Relaxed crystal structures

LiCa7Mg16F48 (P1), relaxed in r2SCAN:
{"group": "P1", "cell": {"a": 7.586, "b": 15.321, "c": 14.431, "alpha": 74.63, "beta": 95.62, "gamma": 40.74}, "sites": [["Li", "1a", -0.0058, 0.0393, 0.0058], ["Ca", "1a", -0.0265, 0.2594, -0.0043], ["Ca", "1a", 0.0345, 0.4795, 0.0064], ["Ca", "1a", -0.021, 0.7438, -0.0054], ["Ca", "1a", 0.0056, 0.1225, 0.5046], ["Ca", "1a", -0.0076, 0.3785, 0.4985], ["Ca", "1a", 0.0067, 0.6213, 0.5016], ["Ca", "1a", -0.0045, 0.8778, 0.4959], ["Mg", "1a", 0.6652, 0.0752, 0.1956], ["Mg", "1a", 0.656, 0.3283, 0.2006], ["Mg", "1a", 0.6401, 0.5857, 0.1991], ["Mg", "1a", 0.6459, 0.8335, 0.1983], ["Mg", "1a", 0.6585, 0.2013, 0.7101], ["Mg", "1a", 0.6625, 0.4503, 0.7028], ["Mg", "1a", 0.6455, 0.7092, 0.7013], ["Mg", "1a", 0.6624, 0.9492, 0.7039], ["Mg", "1a", 0.3363, 0.9205, 0.8072], ["Mg", "1a", 0.3627, 0.1634, 0.8027], ["Mg", "1a", 0.3436, 0.4207, 0.8006], ["Mg", "1a", 0.3513, 0.6688, 0.7982], ["Mg", "1a", 0.3539, 0.0431, 0.3], ["Mg", "1a", 0.3404, 0.2973, 0.2966], ["Mg", "1a", 0.3384, 0.5483, 0.2951], ["Mg", "1a", 0.3427, 0.8001, 0.2918], ["F", "1a", 0.973, 0.9801, 0.1468], ["F", "1a", 0.9733, 0.2231, 0.1565], ["F", "1a", 0.9485, 0.4787, 0.1513], ["F", "1a", 0.9591, 0.7247, 0.151], ["F", "1a", 0.9663, 0.1034, 0.6602], ["F", "1a", 0.982, 0.335, 0.6582], ["F", "1a", 0.9626, 0.6036, 0.6551], ["F", "1a", 0.968, 0.8451, 0.6533], ["F", "1a", 0.0273, 0.0328, 0.8546], ["F", "1a", 0.0525, 0.2674, 0.849], ["F", "1a", 0.0237, 0.5322, 0.8448], ["F", "1a", 0.0426, 0.766, 0.8463], ["F", "1a", 0.0319, 0.1522, 0.3461], ["F", "1a", 0.025, 0.4026, 0.3431], ["F", "1a", 0.0331, 0.649, 0.3447], ["F", "1a", 0.0359, 0.9041, 0.3417], ["F", "1a", 0.5907, 0.7257, 0.2079], ["F", "1a", 0.6076, 0.9683, 0.2168], ["F", "1a", 0.5629, 0.2372, 0.2005], ["F", "1a", 0.565, 0.4888, 0.2004], ["F", "1a", 0.6096, 0.0892, 0.7222], ["F", "1a", 0.5746, 0.3577, 0.7099], ["F", "1a", 0.5955, 0.5986, 0.7121], ["F", "1a", 0.5674, 0.861, 0.7108], ["F", "1a", 0.3971, 0.2778, 0.7886], ["F", "1a", 0.4362, 0.5126, 0.7961], ["F", "1a", 0.387, 0.7841, 0.7817], ["F", "1a", 0.4643, -0.0028, 0.8155], ["F", "1a", 0.4263, 0.1425, 0.2922], ["F", "1a", 0.4057, 0.4011, 0.2832], ["F", "1a", 0.4015, 0.6532, 0.2838], ["F", "1a", 0.419, 0.8966, 0.2895], ["F", "1a", 0.2945, 1.0063, 0.0565], ["F", "1a", 0.3036, 0.2392, 0.0557], ["F", "1a", 0.3141, 0.4916, 0.0534], ["F", "1a", 0.2371, 0.7724, 0.0371], ["F", "1a", 0.3031, 0.1235, 0.5624], ["F", "1a", 0.3054, 0.3663, 0.5639], ["F", "1a", 0.312, 0.6197, 0.5574], ["F", "1a", 0.2993, 0.8733, 0.5565], ["F", "1a", 0.7753, 0.9718, 0.9663], ["F", "1a", 0.6819, 0.258, 0.9458], ["F", "1a", 0.698, 0.5062, 0.9428], ["F", "1a", 0.7003, 0.7372, 0.9467], ["F", "1a", 0.6934, 0.1324, 0.441], ["F", "1a", 0.6954, 0.3788, 0.4378], ["F", "1a", 0.6964, 0.6288, 0.4382], ["F", "1a", 0.701, 0.8751, 0.4452]]}

LiCa7Mg16F48 (P1), relaxed in r2SCAN0:
{"group": "P1", "cell": {"a": 7.543, "b": 15.24, "c": 14.38, "alpha": 74.64, "beta": 95.62, "gamma": 40.74}, "sites": [["Li", "1a", -0.0066, 0.039, 0.0073], ["Ca", "1a", -0.0258, 0.2589, -0.0041], ["Ca", "1a", 0.0327, 0.4802, 0.0061], ["Ca", "1a", -0.0186, 0.743, -0.0047], ["Ca", "1a", 0.0041, 0.1231, 0.5042], ["Ca", "1a", -0.006, 0.3777, 0.4988], ["Ca", "1a", 0.0059, 0.6216, 0.5016], ["Ca", "1a", -0.004, 0.8775, 0.4963], ["Mg", "1a", 0.6646, 0.0752, 0.1964], ["Mg", "1a", 0.656, 0.3282, 0.2009], ["Mg", "1a", 0.6405, 0.5855, 0.1995], ["Mg", "1a", 0.6462, 0.833, 0.199], ["Mg", "1a", 0.6596, 0.2009, 0.7104], ["Mg", "1a", 0.6619, 0.4504, 0.7032], ["Mg", "1a", 0.6464, 0.7087, 0.7019], ["Mg", "1a", 0.6629, 0.9489, 0.7047], ["Mg", "1a", 0.3372, 0.9203, 0.8068], ["Mg", "1a", 0.3603, 0.1647, 0.8016], ["Mg", "1a", 0.3438, 0.4204, 0.8004], ["Mg", "1a", 0.3508, 0.6689, 0.7979], ["Mg", "1a", 0.3532, 0.0433, 0.2997], ["Mg", "1a", 0.3399, 0.2975, 0.2961], ["Mg", "1a", 0.3376, 0.5487, 0.2946], ["Mg", "1a", 0.3424, 0.8001, 0.2919], ["F", "1a", 0.9723, 0.9804, 0.1477], ["F", "1a", 0.973, 0.2228, 0.1568], ["F", "1a", 0.9482, 0.4789, 0.1516], ["F", "1a", 0.9581, 0.7249, 0.1513], ["F", "1a", 0.967, 0.1029, 0.6603], ["F", "1a", 0.9803, 0.3357, 0.6582], ["F", "1a", 0.9626, 0.6033, 0.6555], ["F", "1a", 0.9677, 0.8452, 0.6539], ["F", "1a", 0.0281, 0.0328, 0.8537], ["F", "1a", 0.0521, 0.2677, 0.8487], ["F", "1a", 0.0246, 0.5314, 0.8446], ["F", "1a", 0.0429, 0.7662, 0.8463], ["F", "1a", 0.0316, 0.1526, 0.3457], ["F", "1a", 0.0249, 0.4024, 0.3428], ["F", "1a", 0.0333, 0.649, 0.3445], ["F", "1a", 0.0358, 0.9037, 0.3417], ["F", "1a", 0.591, 0.7253, 0.2087], ["F", "1a", 0.6067, 0.9685, 0.2168], ["F", "1a", 0.564, 0.2367, 0.2014], ["F", "1a", 0.5625, 0.49, 0.1996], ["F", "1a", 0.6079, 0.0899, 0.7218], ["F", "1a", 0.575, 0.3574, 0.7103], ["F", "1a", 0.5945, 0.5989, 0.7122], ["F", "1a", 0.5697, 0.8598, 0.712], ["F", "1a", 0.3973, 0.2777, 0.7883], ["F", "1a", 0.4353, 0.5129, 0.7958], ["F", "1a", 0.3884, 0.7834, 0.7821], ["F", "1a", 0.4646, -0.0024, 0.8153], ["F", "1a", 0.4251, 0.143, 0.2917], ["F", "1a", 0.4059, 0.4011, 0.2832], ["F", "1a", 0.4009, 0.6534, 0.2833], ["F", "1a", 0.4194, 0.8962, 0.2899], ["F", "1a", 0.2942, 0.0054, 0.0578], ["F", "1a", 0.3037, 0.239, 0.0569], ["F", "1a", 0.315, 0.4906, 0.0544], ["F", "1a", 0.2312, 0.7762, 0.0371], ["F", "1a", 0.3037, 0.1226, 0.5636], ["F", "1a", 0.3064, 0.3659, 0.5646], ["F", "1a", 0.3116, 0.6195, 0.5584], ["F", "1a", 0.2999, 0.8731, 0.5576], ["F", "1a", 0.7838, 0.9695, 0.967], ["F", "1a", 0.682, 0.2577, 0.945], ["F", "1a", 0.6972, 0.5062, 0.9421], ["F", "1a", 0.7006, 0.7377, 0.9459], ["F", "1a", 0.6924, 0.1327, 0.4402], ["F", "1a", 0.695, 0.3794, 0.4368], ["F", "1a", 0.6959, 0.6288, 0.4377], ["F", "1a", 0.6999, 0.8758, 0.4444]]}
